Relaxed structures from a DFT study of the step B2H6(g) → BH3* + BH3(g) (at the two atoms of one dimer (bare Ge and bare Ge)) on otherwise H-covered Si(001)-2×1, with its top layer of Ge

They can include metastable forms, forms that only their symmetry keeps from distorting, and reference structures, such as a clean host or a free molecule. Many lattices were held, and may come from another functional. Learned potentials proposed many of the starting structures, and made any amorphous part.

A slab (1 B, 16 Ge, 49 H and 96 Si atoms), relaxed in r2SCAN+rVV10 with the first 64 atoms held:
162
Lattice="15.3748 0 0 0 15.3748 0 0 0 21" pbc="T T F"
H 1.922 0.789 4.75
H 5.766 0.789 4.75
H 9.609 0.789 4.75
H 13.453 0.789 4.75
H 1.922 3.055 4.75
H 5.766 3.055 4.75
H 9.609 3.055 4.75
H 13.453 3.055 4.75
H 1.922 4.633 4.75
H 5.766 4.633 4.75
H 9.609 4.633 4.75
H 13.453 4.633 4.75
H 1.922 6.899 4.75
H 5.766 6.899 4.75
H 9.609 6.899 4.75
H 13.453 6.899 4.75
H 1.922 8.476 4.75
H 5.766 8.476 4.75
H 9.609 8.476 4.75
H 13.453 8.476 4.75
H 1.922 10.742 4.75
H 5.766 10.742 4.75
H 9.609 10.742 4.75
H 13.453 10.742 4.75
H 1.922 12.32 4.75
H 5.766 12.32 4.75
H 9.609 12.32 4.75
H 13.453 12.32 4.75
H 1.922 14.586 4.75
H 5.766 14.586 4.75
H 9.609 14.586 4.75
H 13.453 14.586 4.75
Si 1.922 1.922 5.718
Si 5.766 1.922 5.718
Si 9.609 1.922 5.718
Si 13.453 1.922 5.718
Si 1.922 5.766 5.718
Si 5.766 5.766 5.718
Si 9.609 5.766 5.718
Si 13.453 5.766 5.718
Si 1.922 9.609 5.718
Si 5.766 9.609 5.718
Si 9.609 9.609 5.718
Si 13.453 9.609 5.718
Si 1.922 13.453 5.718
Si 5.766 13.453 5.718
Si 9.609 13.453 5.718
Si 13.453 13.453 5.718
Si 0 1.922 7.077
Si 3.844 1.922 7.077
Si 7.687 1.922 7.077
Si 11.531 1.922 7.077
Si 0 5.766 7.077
Si 3.844 5.766 7.077
Si 7.687 5.766 7.077
Si 11.531 5.766 7.077
Si 0 9.609 7.077
Si 3.844 9.609 7.077
Si 7.687 9.609 7.077
Si 11.531 9.609 7.077
Si 0 13.453 7.077
Si 3.844 13.453 7.077
Si 7.687 13.453 7.077
Si 11.531 13.453 7.077
Si 3.872 0 8.432
Si 7.658 0 8.433
Si 11.558 0 8.434
Si 15.345 0 8.434
Si 3.874 3.844 8.434
Si 7.652 3.841 8.426
Si 11.565 3.841 8.427
Si 15.349 3.843 8.432
Si 3.876 7.687 8.435
Si 7.661 7.687 8.439
Si 11.553 7.687 8.437
Si 15.345 7.687 8.436
Si 3.874 11.531 8.434
Si 7.652 11.534 8.426
Si 11.565 11.533 8.427
Si 15.349 11.531 8.432
Si 1.921 0 9.714
Si 9.608 0 9.716
Si 1.923 3.844 9.715
Si 9.608 3.831 9.69
Si 1.923 7.687 9.715
Si 9.609 7.687 9.732
Si 1.923 11.531 9.715
Si 9.607 11.544 9.69
Si 5.764 0 9.863
Si 13.451 0 9.866
Si 5.766 3.846 9.867
Si 13.455 3.841 9.862
Si 5.768 7.687 9.872
Si 13.447 7.687 9.867
Si 5.766 11.528 9.867
Si 13.455 11.534 9.862
Si 1.922 1.922 11.032
Si 9.607 1.924 11.027
Si 9.596 5.736 11.019
Si 1.925 5.766 11.033
Si 1.925 9.609 11.033
Si 9.596 9.638 11.019
Si 1.922 13.453 11.032
Si 9.607 13.45 11.027
Si 5.764 1.922 11.261
Si 13.453 1.923 11.265
Si 5.775 5.764 11.273
Si 13.46 5.761 11.262
Si 5.775 9.61 11.273
Si 13.46 9.613 11.262
Si 5.764 13.453 11.261
Si 13.453 13.452 11.265
Si 0.099 1.922 12.507
Si 3.746 1.922 12.505
Si 7.783 1.923 12.501
Si 11.429 1.92 12.502
Si 11.429 5.69 12.488
Si 0.102 5.765 12.51
Si 3.749 5.766 12.508
Si 7.798 5.769 12.52
Si 0.102 9.61 12.51
Si 3.749 9.608 12.507
Si 7.798 9.606 12.52
Si 11.429 9.684 12.487
Si 0.099 13.453 12.507
Si 3.746 13.453 12.505
Si 7.783 13.452 12.501
Si 11.429 13.454 12.503
Ge 10.677 7.687 13.496
Ge 0.677 0 13.783
Ge 3.168 0 13.782
Ge 8.359 0 13.775
Ge 10.849 0 13.777
Ge 0.679 3.842 13.785
Ge 3.17 3.844 13.784
Ge 8.343 3.838 13.795
Ge 10.829 3.814 13.81
Ge 0.679 7.688 13.786
Ge 3.171 7.687 13.786
Ge 0.679 11.533 13.785
Ge 3.171 11.531 13.784
Ge 8.342 11.537 13.795
Ge 10.829 11.56 13.81
Ge 8.199 7.687 13.871
H 0.109 0 15.213
H 3.736 0 15.212
H 7.793 -0.001 15.205
H 11.42 0 15.206
H 0.109 3.842 15.214
H 3.737 3.841 15.214
H 7.781 3.822 15.226
H 11.422 3.832 15.227
H 0.108 7.687 15.214
H 3.735 7.688 15.216
H 10.889 7.689 15.172
H 0.11 11.532 15.214
H 3.737 11.534 15.213
H 11.422 11.543 15.227
H 7.78 11.551 15.225
B 9.528 7.686 15.524
H 9.505 6.636 16.096
H 9.503 8.734 16.1

A slab (1 B, 16 Ge, 49 H and 96 Si atoms), relaxed in rev-vdW-DF2 with the first 64 atoms held:
162
Lattice="15.3748 0 0 0 15.3748 0 0 0 21" pbc="T T F"
H 1.922 0.789 4.75
H 5.766 0.789 4.75
H 9.609 0.789 4.75
H 13.453 0.789 4.75
H 1.922 3.055 4.75
H 5.766 3.055 4.75
H 9.609 3.055 4.75
H 13.453 3.055 4.75
H 1.922 4.633 4.75
H 5.766 4.633 4.75
H 9.609 4.633 4.75
H 13.453 4.633 4.75
H 1.922 6.899 4.75
H 5.766 6.899 4.75
H 9.609 6.899 4.75
H 13.453 6.899 4.75
H 1.922 8.476 4.75
H 5.766 8.476 4.75
H 9.609 8.476 4.75
H 13.453 8.476 4.75
H 1.922 10.742 4.75
H 5.766 10.742 4.75
H 9.609 10.742 4.75
H 13.453 10.742 4.75
H 1.922 12.32 4.75
H 5.766 12.32 4.75
H 9.609 12.32 4.75
H 13.453 12.32 4.75
H 1.922 14.586 4.75
H 5.766 14.586 4.75
H 9.609 14.586 4.75
H 13.453 14.586 4.75
Si 1.922 1.922 5.718
Si 5.766 1.922 5.718
Si 9.609 1.922 5.718
Si 13.453 1.922 5.718
Si 1.922 5.766 5.718
Si 5.766 5.766 5.718
Si 9.609 5.766 5.718
Si 13.453 5.766 5.718
Si 1.922 9.609 5.718
Si 5.766 9.609 5.718
Si 9.609 9.609 5.718
Si 13.453 9.609 5.718
Si 1.922 13.453 5.718
Si 5.766 13.453 5.718
Si 9.609 13.453 5.718
Si 13.453 13.453 5.718
Si 0 1.922 7.077
Si 3.844 1.922 7.077
Si 7.687 1.922 7.077
Si 11.531 1.922 7.077
Si 0 5.766 7.077
Si 3.844 5.766 7.077
Si 7.687 5.766 7.077
Si 11.531 5.766 7.077
Si 0 9.609 7.077
Si 3.844 9.609 7.077
Si 7.687 9.609 7.077
Si 11.531 9.609 7.077
Si 0 13.453 7.077
Si 3.844 13.453 7.077
Si 7.687 13.453 7.077
Si 11.531 13.453 7.077
Si 3.87 0 8.444
Si 7.66 0 8.445
Si 11.557 0 8.446
Si 15.345 0 8.446
Si 3.873 3.844 8.445
Si 7.652 3.841 8.437
Si 11.564 3.841 8.438
Si 15.349 3.844 8.444
Si 3.876 7.687 8.447
Si 11.553 7.687 8.447
Si 15.347 7.687 8.447
Si 3.873 11.53 8.446
Si 7.652 11.534 8.437
Si 11.564 11.533 8.438
Si 15.349 11.531 8.444
Si 7.662 7.687 8.45
Si 1.921 0 9.739
Si 9.608 0 9.742
Si 1.923 3.844 9.739
Si 9.606 3.829 9.713
Si 1.924 7.687 9.74
Si 1.923 11.53 9.74
Si 9.606 11.545 9.713
Si 9.611 7.687 9.755
Si 5.764 0 9.881
Si 13.45 0 9.885
Si 5.767 3.848 9.886
Si 13.454 3.841 9.881
Si 5.769 7.688 9.891
Si 13.447 7.687 9.884
Si 5.767 11.527 9.887
Si 13.454 11.534 9.881
Si 1.922 1.922 11.068
Si 9.607 1.925 11.065
Si 9.596 5.735 11.052
Si 1.926 5.766 11.069
Si 1.926 9.609 11.069
Si 9.596 9.64 11.052
Si 9.607 13.45 11.064
Si 1.922 13.453 11.068
Si 5.764 1.922 11.286
Si 13.453 1.923 11.293
Si 5.781 5.765 11.301
Si 13.46 5.763 11.289
Si 5.781 9.609 11.301
Si 13.46 9.611 11.289
Si 5.764 13.453 11.286
Si 13.453 13.452 11.293
Si 0.094 1.922 12.549
Si 3.751 1.922 12.547
Si 7.778 1.924 12.544
Si 11.434 1.923 12.547
Si 11.431 5.687 12.53
Si 3.757 5.766 12.548
Si 3.757 9.608 12.548
Si 11.431 9.688 12.53
Si 0.094 13.453 12.549
Si 3.751 13.452 12.547
Si 7.778 13.45 12.544
Si 11.434 13.452 12.547
Si 0.098 5.765 12.552
Si 7.8 5.782 12.565
Si 0.098 9.609 12.552
Si 7.8 9.592 12.565
Ge 10.628 7.688 13.528
Ge 0.668 0 13.843
Ge 3.177 0 13.842
Ge 8.349 0 13.836
Ge 10.858 0 13.838
Ge 0.671 3.842 13.845
Ge 3.18 3.844 13.843
Ge 0.672 7.687 13.846
Ge 3.181 7.687 13.845
Ge 0.671 11.533 13.845
Ge 3.18 11.53 13.843
Ge 8.33 3.843 13.852
Ge 10.834 3.814 13.877
Ge 8.33 11.532 13.852
Ge 10.834 11.561 13.877
Ge 8.123 7.687 13.994
H 10.899 7.687 15.24
H 0.082 -0.001 15.281
H 3.761 0 15.28
H 7.767 -0.001 15.275
H 11.444 0 15.275
H 0.084 3.843 15.282
H 3.763 3.842 15.281
H 7.752 3.827 15.292
H 11.447 3.837 15.301
H 0.085 7.687 15.283
H 3.762 7.687 15.283
H 0.084 11.531 15.282
H 3.763 11.534 15.281
H 7.752 11.548 15.292
H 11.447 11.539 15.301
B 9.573 7.686 15.6
H 9.508 6.629 16.171
H 9.506 8.741 16.174

A slab (1 B, 16 Ge, 49 H and 96 Si atoms), relaxed in PBEsol with the first 64 atoms held:
162
Lattice="15.3748 0 0 0 15.3748 0 0 0 21" pbc="T T F"
H 1.922 0.789 4.75
H 5.766 0.789 4.75
H 9.609 0.789 4.75
H 13.453 0.789 4.75
H 1.922 3.055 4.75
H 5.766 3.055 4.75
H 9.609 3.055 4.75
H 13.453 3.055 4.75
H 1.922 4.633 4.75
H 5.766 4.633 4.75
H 9.609 4.633 4.75
H 13.453 4.633 4.75
H 1.922 6.899 4.75
H 5.766 6.899 4.75
H 9.609 6.899 4.75
H 13.453 6.899 4.75
H 1.922 8.476 4.75
H 5.766 8.476 4.75
H 9.609 8.476 4.75
H 13.453 8.476 4.75
H 1.922 10.742 4.75
H 5.766 10.742 4.75
H 9.609 10.742 4.75
H 13.453 10.742 4.75
H 1.922 12.32 4.75
H 5.766 12.32 4.75
H 9.609 12.32 4.75
H 13.453 12.32 4.75
H 1.922 14.586 4.75
H 5.766 14.586 4.75
H 9.609 14.586 4.75
H 13.453 14.586 4.75
Si 1.922 1.922 5.718
Si 5.766 1.922 5.718
Si 9.609 1.922 5.718
Si 13.453 1.922 5.718
Si 1.922 5.766 5.718
Si 5.766 5.766 5.718
Si 9.609 5.766 5.718
Si 13.453 5.766 5.718
Si 1.922 9.609 5.718
Si 5.766 9.609 5.718
Si 9.609 9.609 5.718
Si 13.453 9.609 5.718
Si 1.922 13.453 5.718
Si 5.766 13.453 5.718
Si 9.609 13.453 5.718
Si 13.453 13.453 5.718
Si 0 1.922 7.077
Si 3.844 1.922 7.077
Si 7.687 1.922 7.077
Si 11.531 1.922 7.077
Si 0 5.766 7.077
Si 3.844 5.766 7.077
Si 7.687 5.766 7.077
Si 11.531 5.766 7.077
Si 0 9.609 7.077
Si 3.844 9.609 7.077
Si 7.687 9.609 7.077
Si 11.531 9.609 7.077
Si 0 13.453 7.077
Si 3.844 13.453 7.077
Si 7.687 13.453 7.077
Si 11.531 13.453 7.077
Si 3.874 0 8.432
Si 7.657 0 8.434
Si 11.56 0 8.434
Si 15.342 0 8.434
Si 3.876 3.844 8.434
Si 7.649 3.841 8.425
Si 11.567 3.842 8.426
Si 15.346 3.844 8.432
Si 3.879 7.687 8.436
Si 7.66 7.687 8.44
Si 11.553 7.687 8.437
Si 15.343 7.687 8.436
Si 3.877 11.53 8.434
Si 7.649 11.534 8.425
Si 11.567 11.533 8.426
Si 15.346 11.531 8.432
Si 1.921 0 9.712
Si 9.608 0 9.717
Si 1.923 3.844 9.713
Si 9.607 3.83 9.685
Si 1.923 7.687 9.713
Si 9.609 7.687 9.735
Si 1.923 11.53 9.713
Si 9.607 11.544 9.685
Si 5.764 0 9.865
Si 13.45 0 9.868
Si 5.767 3.847 9.87
Si 13.455 3.841 9.864
Si 5.769 7.687 9.875
Si 13.445 7.687 9.868
Si 5.767 11.527 9.87
Si 13.455 11.533 9.864
Si 1.922 1.922 11.031
Si 9.607 1.926 11.027
Si 9.596 5.734 11.02
Si 1.925 5.766 11.032
Si 1.925 9.609 11.033
Si 9.596 9.641 11.02
Si 9.607 13.448 11.027
Si 1.922 13.453 11.031
Si 5.764 1.922 11.261
Si 13.453 1.923 11.266
Si 5.779 5.764 11.276
Si 13.46 5.763 11.263
Si 5.779 9.61 11.276
Si 13.46 9.612 11.263
Si 5.764 13.453 11.261
Si 13.453 13.452 11.265
Si 0.099 1.922 12.505
Si 3.745 1.922 12.504
Si 7.784 1.925 12.501
Si 11.429 1.922 12.503
Si 11.429 5.685 12.489
Si 0.102 5.765 12.509
Si 3.75 5.766 12.505
Si 7.802 5.774 12.524
Si 0.103 9.61 12.509
Si 3.75 9.608 12.506
Si 7.802 9.601 12.524
Si 11.429 9.69 12.489
Si 7.784 13.45 12.501
Si 0.099 13.453 12.505
Si 3.745 13.452 12.504
Si 11.429 13.453 12.503
Ge 10.632 7.688 13.464
Ge 0.68 0 13.779
Ge 3.164 0 13.778
Ge 8.363 0 13.771
Ge 10.847 0 13.772
Ge 0.682 3.842 13.781
Ge 3.166 3.844 13.779
Ge 8.345 3.839 13.795
Ge 10.824 3.812 13.814
Ge 0.683 7.687 13.782
Ge 3.167 7.687 13.781
Ge 0.682 11.533 13.781
Ge 3.166 11.53 13.779
Ge 8.345 11.536 13.795
Ge 10.824 11.563 13.814
Ge 8.161 7.687 13.904
H 0.116 -0.001 15.218
H 3.727 0 15.217
H 7.803 -0.001 15.211
H 11.412 0 15.211
H 0.117 3.842 15.219
H 3.728 3.842 15.219
H 7.788 3.821 15.235
H 11.417 3.832 15.24
H 0.117 7.687 15.22
H 3.728 7.688 15.22
H 10.888 7.688 15.174
H 0.118 11.532 15.219
H 3.728 11.534 15.219
H 11.417 11.544 15.24
H 7.788 11.553 15.235
B 9.559 7.687 15.503
H 9.505 6.632 16.088
H 9.504 8.742 16.089
